Relaxed structures from a DFT study of S on As's site at the Ga core of the perfect 60° dislocation in GaAs (F-43m)

They can include metastable forms and reference structures, such as a clean host or a free molecule. Learned potentials proposed many of the starting structures, and made any amorphous part.

The defect in the dipole's cell (As287Ga288S, charge -1), relaxed in r2SCAN:
576
Lattice="18.9511 -19.7375 -0.8986 22.6495 19.7375 0.508 0 0 16.0337" pbc="T T T"
As 24.817 -0.429 -0.231
As 23.016 -3.708 0.005
Ga 18.336 -2.879 -0.004
Ga 25.323 -2.868 0.006
Ga 23.181 -6.171 0.137
As 16.1 -3.754 0.084
As 20.643 -16.859 0.207
Ga 16.101 -16.028 0.25
Ga 23.023 -16.026 0.206
As 23.189 -13.56 0.233
As 25.605 -10.277 0.228
Ga 20.927 -9.451 0.219
As 20.873 -6.991 0.159
As 27.956 -6.921 0.203
Ga 16.268 -6.193 0.221
As 30.343 -3.436 0.177
As 16.272 -13.578 0.325
Ga 25.554 -12.766 0.252
Ga 18.58 -12.738 0.262
As 18.621 -10.284 0.264
Ga 27.952 -9.438 0.27
Ga 30.3 -5.989 0.281
Ga 14.069 -9.479 0.386
As 14.011 -7.058 0.389
Ga 11.645 -3.018 0.416
As 11.139 -0.644 0.385
As 11.784 -10.286 0.513
Ga 32.872 -2.724 0.476
Ga 9.474 -6.368 0.624
As 7.162 -7.049 0.73
As 9.471 -3.987 0.747
As 40.441 -0.437 0.659
As 33.543 -0.282 0.709
Ga 35.946 0.433 0.664
As 36.426 2.865 0.825
Ga 5.17 -2.856 0.88
Ga 1.205 0.442 1.046
Ga 34.448 7.049 0.972
As 5.712 -0.441 1.073
Ga 8.135 0.332 1.069
As 8.821 2.742 1.138
As 29.892 3.085 1.147
Ga 32.101 3.978 1.061
As 32.135 6.359 1.05
Ga 29.81 10.282 1.171
Ga 11.359 3.451 1.273
As 11.315 6.001 1.253
Ga 13.651 6.924 1.335
Ga 27.548 7.094 1.268
As 13.657 9.444 1.28
As 27.516 9.509 1.272
Ga 25.328 13.594 1.347
Ga 25.447 3.743 1.418
As 18.405 6.152 1.413
As 25.309 6.19 1.361
Ga 20.71 6.983 1.41
As 20.669 9.444 1.381
Ga 16 10.272 1.353
Ga 22.971 10.283 1.358
As 23.026 12.74 1.384
As 16.064 12.761 1.355
Ga 18.423 13.556 1.398
As 25.503 16.044 1.423
As 14.445 -0.543 1.546
As 16.255 2.834 1.469
As 23.212 2.861 1.51
Ga 18.557 3.686 1.497
As 18.628 16.02 1.456
Ga 20.999 16.865 1.468
As 21.36 -0.441 1.749
Ga 16.675 0.386 1.671
Ga 23.616 0.419 1.733
As 28.266 -0.362 1.779
As 19.519 -3.716 2.021
Ga 21.796 -2.881 1.981
Ga 30.286 0.851 2.006
As 26.604 -3.657 2.053
Ga 14.932 -2.928 2.071
Ga 28.953 -2.769 2.117
As 17.18 -16.879 2.244
Ga 19.523 -16.021 2.213
Ga 22.038 -12.734 2.238
As 22.091 -10.269 2.225
Ga 24.423 -9.453 2.222
As 17.42 -7.012 2.226
As 24.388 -6.979 2.157
Ga 19.699 -6.17 2.156
Ga 26.715 -6.136 2.183
As 19.706 -13.564 2.259
Ga 15.182 -12.726 2.347
As 29.119 -10.317 2.293
Ga 17.484 -9.457 2.274
As 31.476 -6.885 2.313
As 15.198 -10.293 2.375
Ga 12.87 -6.265 2.412
Ga 33.85 -6.108 2.447
As 12.75 -3.853 2.399
Ga 10.638 -9.52 2.543
As 34.016 -3.619 2.493
As 10.613 -7.123 2.599
Ga 36.454 -2.861 2.563
As 36.993 -0.432 2.666
Ga 39.363 0.42 2.67
Ga 6.073 -6.207 2.76
Ga 8.461 -3.094 2.794
Ga 32.565 0.703 2.763
As 6.159 -3.776 2.858
Ga 35.462 3.79 2.87
As 35.54 6.211 2.949
As 2.277 -0.413 3.045
As 33.179 3.06 2.982
As 9.049 -0.728 3.096
Ga 4.653 0.436 3.076
As 5.203 2.863 3.106
Ga 7.652 3.62 3.138
Ga 30.988 7.106 3.1
As 30.967 9.509 3.146
Ga 28.776 3.905 3.188
As 7.76 6.111 3.161
As 28.711 6.314 3.244
Ga 10.14 6.892 3.236
As 12.671 2.706 3.314
Ga 12.488 10.323 3.264
Ga 26.388 10.316 3.293
As 26.423 12.749 3.336
Ga 13.147 0.237 3.429
As 26.609 2.911 3.419
Ga 14.991 3.637 3.432
As 14.879 6.121 3.362
As 21.881 6.16 3.419
Ga 17.206 6.967 3.404
Ga 24.158 7.009 3.37
As 17.18 9.444 3.365
As 24.111 9.459 3.355
Ga 19.507 10.264 3.386
As 19.572 12.73 3.4
Ga 21.899 13.566 3.398
Ga 24.433 16.893 3.443
As 19.768 2.858 3.526
Ga 22.042 3.703 3.5
As 22.1 16.024 3.462
As 17.897 -0.445 3.722
Ga 20.158 0.411 3.714
Ga 27.044 0.49 3.735
As 24.816 -0.431 3.779
As 23.015 -3.709 4.014
Ga 18.336 -2.879 4.004
Ga 25.322 -2.869 4.015
Ga 23.181 -6.171 4.146
As 16.1 -3.753 4.093
As 20.636 -16.857 4.21
Ga 23.019 -16.025 4.211
As 23.187 -13.56 4.241
As 25.605 -10.277 4.236
Ga 20.928 -9.451 4.228
As 20.873 -6.991 4.168
As 27.956 -6.922 4.212
Ga 16.268 -6.192 4.23
As 30.341 -3.438 4.187
Ga 16.122 -16.031 4.274
As 16.277 -13.578 4.335
Ga 25.552 -12.767 4.259
Ga 18.581 -12.737 4.272
As 18.623 -10.283 4.273
Ga 27.951 -9.439 4.279
Ga 30.298 -5.987 4.289
Ga 14.069 -9.478 4.395
As 14.012 -7.057 4.398
Ga 11.645 -3.018 4.424
As 11.139 -0.644 4.394
As 11.785 -10.289 4.522
Ga 32.872 -2.736 4.501
Ga 9.474 -6.369 4.632
As 7.163 -7.054 4.736
As 40.438 -0.433 4.666
As 33.524 -0.318 4.729
Ga 35.925 0.437 4.68
As 9.471 -3.988 4.755
As 36.466 2.863 4.845
Ga 5.17 -2.857 4.889
Ga 32.124 3.963 5.027
Ga 34.441 7.043 4.976
As 5.711 -0.442 5.083
Ga 8.134 0.331 5.078
Ga 1.203 0.444 5.054
As 8.82 2.742 5.146
As 32.13 6.353 5.076
As 29.893 3.108 5.181
Ga 29.814 10.275 5.177
Ga 11.358 3.451 5.281
As 11.315 6.002 5.261
Ga 13.651 6.925 5.343
Ga 27.559 7.08 5.268
As 13.657 9.445 5.288
As 27.521 9.499 5.277
Ga 25.457 3.74 5.421
As 18.406 6.152 5.422
As 25.314 6.187 5.367
Ga 20.711 6.983 5.419
As 20.669 9.445 5.39
Ga 15.999 10.278 5.358
Ga 22.972 10.283 5.367
As 23.027 12.74 5.394
As 16.06 12.768 5.358
Ga 18.421 13.56 5.405
Ga 25.328 13.595 5.356
As 25.503 16.045 5.433
As 16.256 2.835 5.479
As 23.218 2.861 5.516
Ga 18.559 3.686 5.507
As 18.624 16.024 5.462
Ga 20.995 16.868 5.475
As 14.445 -0.542 5.554
Ga 16.675 0.387 5.68
Ga 23.616 0.419 5.742
As 21.36 -0.44 5.758
As 28.272 -0.359 5.787
As 19.519 -3.715 6.03
Ga 21.796 -2.881 5.99
Ga 30.283 0.873 6.032
As 26.604 -3.656 6.061
Ga 14.932 -2.927 6.079
Ga 28.953 -2.766 6.125
Ga 19.535 -16.021 6.228
Ga 22.04 -12.733 6.247
As 22.092 -10.268 6.234
Ga 24.423 -9.453 6.231
As 17.42 -7.012 6.234
As 24.388 -6.978 6.166
Ga 19.699 -6.169 6.164
Ga 26.715 -6.135 6.191
As 17.2 -16.881 6.264
As 19.709 -13.563 6.268
As 29.118 -10.319 6.302
Ga 17.484 -9.457 6.282
As 31.476 -6.888 6.322
Ga 15.18 -12.728 6.353
As 15.199 -10.294 6.383
Ga 12.87 -6.263 6.42
As 12.75 -3.852 6.407
Ga 10.638 -9.52 6.549
Ga 33.852 -6.119 6.462
As 34.021 -3.639 6.509
As 10.614 -7.123 6.608
Ga 36.453 -2.864 6.575
As 36.991 -0.434 6.673
Ga 39.362 0.42 6.679
Ga 6.075 -6.213 6.768
Ga 8.461 -3.094 6.802
Ga 32.567 0.711 6.776
As 6.161 -3.781 6.867
Ga 35.456 3.782 6.868
As 33.168 3.073 6.998
As 35.54 6.206 6.953
As 9.049 -0.728 7.104
As 2.275 -0.411 7.053
Ga 4.651 0.438 7.084
As 5.198 2.865 7.113
Ga 7.649 3.62 7.146
Ga 30.989 7.113 7.107
Ga 28.765 3.91 7.199
As 7.758 6.111 7.17
Ga 10.139 6.891 7.245
As 30.966 9.514 7.16
As 12.671 2.706 7.322
As 28.712 6.318 7.256
Ga 12.487 10.322 7.272
Ga 26.392 10.311 7.296
As 26.424 12.745 7.342
Ga 13.147 0.237 7.437
As 26.603 2.911 7.433
Ga 14.99 3.637 7.44
As 14.879 6.122 7.37
As 21.885 6.16 7.427
Ga 17.205 6.969 7.412
Ga 24.163 7.007 7.377
As 17.178 9.447 7.372
As 24.114 9.457 7.362
Ga 19.506 10.266 7.393
As 19.57 12.732 7.407
Ga 21.897 13.569 7.406
As 19.773 2.859 7.535
Ga 22.049 3.703 7.508
As 22.097 16.027 7.47
Ga 24.431 16.895 7.451
As 17.898 -0.444 7.731
Ga 20.159 0.411 7.723
Ga 27.044 0.489 7.739
As 24.816 -0.431 7.787
As 23.015 -3.709 8.023
Ga 18.337 -2.878 8.013
Ga 25.321 -2.87 8.022
As 16.1 -3.752 8.101
As 20.637 -16.857 8.228
Ga 23.019 -16.025 8.224
As 25.605 -10.277 8.245
Ga 20.928 -9.451 8.236
As 20.873 -6.991 8.176
As 27.956 -6.922 8.22
Ga 16.268 -6.192 8.238
Ga 23.181 -6.171 8.154
As 30.342 -3.438 8.193
Ga 16.122 -16.031 8.282
As 16.278 -13.578 8.341
As 23.187 -13.56 8.251
Ga 25.552 -12.767 8.269
Ga 18.582 -12.737 8.28
As 18.624 -10.283 8.281
Ga 27.951 -9.439 8.287
Ga 30.298 -5.988 8.297
Ga 14.069 -9.478 8.401
As 14.012 -7.057 8.406
Ga 11.645 -3.018 8.433
As 11.139 -0.644 8.403
As 11.786 -10.289 8.529
Ga 32.875 -2.74 8.508
Ga 9.474 -6.368 8.639
As 7.164 -7.057 8.749
As 40.436 -0.433 8.676
As 33.532 -0.323 8.733
Ga 35.929 0.435 8.687
As 9.471 -3.987 8.763
As 36.467 2.863 8.848
Ga 5.17 -2.856 8.895
Ga 32.126 3.962 9.039
Ga 34.442 7.043 8.975
As 5.711 -0.441 9.089
Ga 8.134 0.332 9.085
Ga 1.202 0.444 9.063
As 32.131 6.352 9.086
As 8.82 2.743 9.153
As 29.894 3.111 9.192
Ga 29.816 10.272 9.192
Ga 11.358 3.451 9.289
As 11.315 6.001 9.27
Ga 27.558 7.085 9.275
As 13.657 9.445 9.296
As 27.521 9.502 9.287
Ga 25.46 3.74 9.436
As 18.405 6.153 9.429
As 25.315 6.187 9.378
Ga 13.65 6.925 9.351
Ga 20.711 6.983 9.425
As 20.669 9.445 9.397
Ga 16 10.275 9.37
Ga 22.972 10.283 9.373
As 23.026 12.74 9.399
As 16.062 12.763 9.373
Ga 18.421 13.559 9.415
Ga 25.328 13.594 9.362
As 25.503 16.044 9.438
As 16.256 2.835 9.486
As 23.221 2.862 9.529
Ga 18.558 3.687 9.513
As 18.624 16.023 9.473
Ga 20.995 16.868 9.485
As 14.445 -0.543 9.562
Ga 16.675 0.387 9.688
As 21.363 -0.44 9.767
As 28.271 -0.361 9.792
Ga 23.619 0.42 9.751
As 19.52 -3.715 10.039
Ga 21.797 -2.88 9.998
Ga 30.282 0.87 10.023
As 26.604 -3.657 10.069
Ga 14.933 -2.927 10.088
Ga 28.953 -2.767 10.13
Ga 19.526 -16.022 10.243
As 22.091 -10.269 10.243
Ga 24.423 -9.453 10.24
As 17.42 -7.012 10.242
As 24.388 -6.979 10.174
Ga 19.699 -6.169 10.173
Ga 26.715 -6.135 10.199
As 17.184 -16.88 10.282
As 19.707 -13.564 10.278
Ga 22.039 -12.734 10.256
As 29.118 -10.318 10.311
Ga 17.484 -9.457 10.29
As 31.476 -6.887 10.33
Ga 15.183 -12.726 10.358
As 15.199 -10.293 10.39
Ga 12.87 -6.264 10.428
As 12.75 -3.852 10.416
Ga 33.851 -6.117 10.474
As 34.019 -3.633 10.523
Ga 10.638 -9.518 10.554
As 10.613 -7.122 10.616
Ga 36.453 -2.865 10.585
As 36.992 -0.435 10.683
Ga 39.362 0.42 10.69
Ga 6.073 -6.206 10.774
Ga 8.461 -3.094 10.81
Ga 32.562 0.694 10.771
As 6.159 -3.776 10.874
Ga 35.462 3.787 10.865
As 33.179 3.055 11.01
As 35.542 6.209 10.955
As 9.048 -0.728 11.112
As 2.277 -0.413 11.06
Ga 4.653 0.437 11.092
As 5.203 2.863 11.122
Ga 30.997 7.099 11.119
Ga 7.652 3.62 11.154
Ga 28.775 3.92 11.204
As 7.759 6.111 11.178
As 30.971 9.503 11.176
As 12.671 2.706 11.33
As 28.712 6.325 11.267
Ga 10.139 6.892 11.253
Ga 12.488 10.322 11.281
Ga 26.389 10.314 11.304
As 26.423 12.748 11.35
Ga 13.146 0.237 11.444
As 26.616 2.913 11.45
Ga 14.99 3.637 11.448
As 14.879 6.122 11.378
As 21.882 6.16 11.434
Ga 17.206 6.967 11.42
Ga 24.159 7.009 11.383
As 17.179 9.443 11.381
As 24.111 9.458 11.37
Ga 19.507 10.264 11.401
As 19.571 12.729 11.415
Ga 21.898 13.566 11.414
As 19.769 2.858 11.542
Ga 22.043 3.703 11.515
As 22.099 16.024 11.477
Ga 24.433 16.893 11.458
As 17.898 -0.445 11.739
Ga 20.158 0.411 11.731
Ga 27.053 0.491 11.749
As 24.822 -0.429 11.798
As 23.016 -3.708 12.031
Ga 18.336 -2.879 12.021
Ga 25.323 -2.868 12.03
As 16.1 -3.753 12.11
As 20.643 -16.859 12.233
Ga 23.024 -16.026 12.231
Ga 20.927 -9.451 12.245
As 20.873 -6.991 12.185
As 27.956 -6.922 12.229
Ga 16.268 -6.192 12.247
Ga 23.182 -6.17 12.163
As 30.341 -3.439 12.202
Ga 16.107 -16.029 12.305
As 16.273 -13.579 12.35
As 23.189 -13.56 12.259
Ga 25.554 -12.766 12.277
Ga 18.581 -12.738 12.29
As 18.621 -10.284 12.29
As 25.605 -10.277 12.254
Ga 27.952 -9.439 12.296
Ga 30.298 -5.989 12.306
Ga 14.071 -9.478 12.409
As 14.012 -7.057 12.415
Ga 11.645 -3.018 12.441
As 11.139 -0.644 12.41
As 11.785 -10.282 12.536
Ga 32.869 -2.743 12.526
Ga 9.474 -6.368 12.648
As 40.442 -0.437 12.682
As 33.529 -0.307 12.746
Ga 35.931 0.425 12.698
As 7.162 -7.049 12.754
As 9.471 -3.986 12.772
Ga 5.17 -2.856 12.904
As 36.434 2.859 12.863
Ga 32.131 3.959 13.023
Ga 34.451 7.055 12.973
As 5.711 -0.441 13.098
Ga 8.134 0.332 13.094
Ga 1.206 0.442 13.071
As 32.147 6.346 13.113
As 8.821 2.742 13.162
As 29.897 3.148 13.227
Ga 29.811 10.282 13.193
Ga 11.359 3.451 13.297
As 11.315 6.001 13.278
Ga 27.55 7.091 13.282
As 13.657 9.444 13.305
As 27.517 9.507 13.294
Ga 25.45 3.743 13.44
As 18.405 6.152 13.438
As 25.309 6.19 13.385
Ga 13.651 6.924 13.36
Ga 20.71 6.983 13.434
As 20.668 9.444 13.406
Ga 16 10.272 13.377
Ga 22.971 10.283 13.381
As 23.026 12.74 13.408
As 16.063 12.76 13.38
Ga 18.422 13.555 13.423
Ga 25.328 13.594 13.371
As 25.503 16.044 13.448
As 16.255 2.835 13.494
As 23.214 2.861 13.534
Ga 18.557 3.686 13.522
As 18.628 16.019 13.479
Ga 20.999 16.864 13.492
As 14.445 -0.543 13.57
Ga 16.674 0.387 13.696
As 21.36 -0.441 13.774
As 28.286 -0.355 13.81
Ga 23.616 0.419 13.758
As 19.519 -3.717 14.047
Ga 21.796 -2.882 14.007
Ga 30.263 0.92 14.041
As 26.608 -3.651 14.078
Ga 14.933 -2.927 14.096
Ga 28.96 -2.768 14.143
Ga 19.535 -16.021 14.245
Ga 24.424 -9.452 14.248
As 24.389 -6.976 14.183
Ga 19.697 -6.172 14.181
Ga 26.717 -6.132 14.208
As 17.197 -16.884 14.282
As 19.709 -13.563 14.285
Ga 22.041 -12.733 14.264
As 22.092 -10.268 14.251
As 29.118 -10.318 14.319
Ga 17.479 -9.463 14.299
As 17.417 -7.017 14.251
As 31.476 -6.888 14.339
Ga 15.178 -12.739 14.369
As 15.19 -10.303 14.399
Ga 12.871 -6.263 14.437
As 12.75 -3.852 14.424
Ga 33.852 -6.123 14.48
As 34.025 -3.64 14.526
Ga 10.639 -9.517 14.566
As 10.614 -7.121 14.625
Ga 36.459 -2.87 14.591
As 37.002 -0.441 14.688
Ga 39.371 0.416 14.695
Ga 6.072 -6.206 14.784
Ga 8.461 -3.094 14.819
Ga 32.534 0.698 14.786
As 6.159 -3.776 14.883
Ga 35.439 3.794 14.879
S 33.146 3.098 15.005
As 35.516 6.211 14.967
As 9.048 -0.728 15.121
As 2.277 -0.414 15.07
Ga 4.653 0.437 15.101
As 5.204 2.863 15.131
Ga 30.979 7.125 15.119
Ga 7.652 3.62 15.163
Ga 28.744 3.942 15.228
As 7.76 6.111 15.187
As 30.965 9.523 15.176
As 12.671 2.705 15.339
As 28.7 6.342 15.279
Ga 10.14 6.892 15.262
Ga 12.488 10.321 15.289
Ga 26.388 10.315 15.314
As 14.879 6.121 15.387
As 21.881 6.16 15.443
Ga 17.206 6.966 15.429
Ga 24.158 7.01 15.394
As 17.179 9.443 15.391
As 24.11 9.459 15.379
Ga 19.507 10.264 15.41
As 19.572 12.729 15.425
As 26.423 12.748 15.359
Ga 21.899 13.566 15.423
Ga 13.147 0.237 15.454
As 26.597 2.913 15.451
Ga 14.99 3.637 15.457
Ga 22.042 3.703 15.523
As 22.1 16.023 15.487
Ga 24.433 16.892 15.468
As 19.768 2.858 15.55
As 17.897 -0.446 15.747
Ga 20.158 0.41 15.739
Ga 27.045 0.492 15.76
